Relaxed structures: Ge/Si0.40625Ge0.59375 on Si0.5Ge0.5(110)

Each layer is strained to the substrate's lattice, and an alloy is one quasirandom cell.

A superlattice of the two layers (Ge102Si26), relaxed in r2SCAN:
128
Lattice="7.8362 0 0 0 11.082 0 0 0 31.8611" pbc="T T T"
Ge 3.922 0.008 1.003
Ge 7.833 0.016 0.998
Ge 1.954 4.135 0.966
Ge 5.881 4.146 0.996
Ge 3.918 5.555 0.996
Ge 7.835 5.576 0.966
Ge 1.956 9.687 1.005
Ge 5.881 9.671 0.98
Ge 0 1.379 3.015
Ge 3.918 1.379 3.013
Ge 1.957 2.793 3.005
Ge 5.878 2.79 3.017
Ge 0.002 6.908 3.009
Ge 3.916 6.909 3.02
Ge 1.958 8.322 3.02
Ge 5.878 8.319 3.008
Ge 0 0.015 5.033
Ge 3.918 0.016 5.032
Ge 1.959 4.144 5.031
Ge 5.877 4.145 5.038
Ge 0 5.553 5.031
Ge 3.917 5.554 5.04
Ge 1.959 9.687 5.035
Ge 5.877 9.686 5.025
Ge 1.958 2.782 7.049
Ge 0 6.917 7.048
Ge 5.877 8.327 7.047
Ge -0.001 1.373 7.056
Ge 3.918 1.374 7.052
Ge 5.877 2.783 7.055
Ge 3.918 6.918 7.056
Ge 1.958 8.327 7.054
Ge 0 0.014 9.079
Ge 3.918 0.012 9.069
Ge 1.958 4.146 9.067
Ge 5.877 4.147 9.072
Ge 0 5.557 9.068
Ge 3.918 5.556 9.073
Ge 1.958 9.686 9.074
Ge 5.877 9.686 9.068
Ge -0.001 1.377 11.1
Ge 3.918 1.375 11.084
Ge 1.96 2.784 11.084
Ge 5.876 2.785 11.089
Ge -0.001 6.916 11.088
Ge 3.918 6.914 11.094
Ge 1.959 8.325 11.094
Ge 5.877 8.326 11.086
Ge 3.919 0.02 13.104
Ge 7.835 0.019 13.125
Ge 1.958 4.141 13.103
Ge 5.878 4.139 13.111
Ge -0.001 5.549 13.103
Ge 3.918 5.553 13.115
Ge 1.959 9.693 13.11
Ge 5.877 9.689 13.103
Ge 3.916 1.379 15.124
Ge 1.952 2.785 15.123
Ge 5.883 2.785 15.137
Ge 0.002 6.912 15.116
Ge 3.916 6.922 15.13
Ge 1.953 8.332 15.127
Ge 5.883 8.326 15.117
Ge 0.002 1.354 15.17
Ge 1.955 4.148 17.139
Ge 5.881 4.161 17.147
Ge 5.908 9.702 17.126
Ge 3.915 11.074 17.121
Si 0.002 0.011 17.157
Ge 0.005 5.583 17.159
Ge 3.913 5.575 17.16
Ge 1.927 9.681 17.159
Ge 3.927 1.345 19.137
Si 7.829 1.323 19.109
Ge 1.926 2.72 19.113
Ge 5.913 2.747 19.13
Si 0.023 6.959 19.118
Si 3.895 6.963 19.104
Si 1.955 8.304 19.128
Ge 5.88 8.311 19.134
Si 5.89 4.165 21.045
Ge 3.941 5.539 21.026
Si 1.952 9.703 21.028
Si 0.004 11.047 21.036
Ge 1.945 4.144 21.085
Ge 7.812 5.571 21.065
Si 5.887 9.709 21.088
Si 3.915 11.019 21.066
Ge 0.027 1.351 23.01
Ge 3.891 1.373 22.985
Si 1.954 2.759 23.018
Ge 5.882 2.782 22.989
Ge 3.949 6.961 23.009
Si 7.808 6.956 23.012
Ge 1.926 8.327 22.988
Si 5.912 8.334 22.999
Si 0 0.013 25.007
Ge 1.95 4.136 24.969
Ge 5.885 4.16 25.002
Ge 0.004 5.603 24.989
Ge 3.913 5.574 25.014
Ge 1.925 9.682 25.021
Ge 5.913 9.688 24.97
Ge 3.919 11.071 24.988
Ge 3.927 1.349 26.998
Si 7.829 1.325 26.956
Ge 1.923 2.729 26.966
Ge 5.916 2.752 26.99
Si 0.025 6.951 26.971
Si 3.893 6.958 26.961
Si 1.954 8.301 26.985
Ge 5.881 8.305 26.988
Ge 1.947 4.146 28.945
Si 5.889 4.171 28.904
Ge 3.94 5.54 28.882
Ge 7.813 5.574 28.925
Si 1.952 9.699 28.884
Si 5.887 9.707 28.942
Si 0.005 11.044 28.877
Si 3.914 11.016 28.925
Ge 0.025 1.37 30.827
Ge 3.893 1.368 30.844
Ge 5.877 2.78 30.839
Ge 1.931 8.322 30.846
Si 1.959 2.756 30.876
Ge 3.951 6.958 30.865
Si 7.806 6.961 30.875
Si 5.905 8.334 30.859
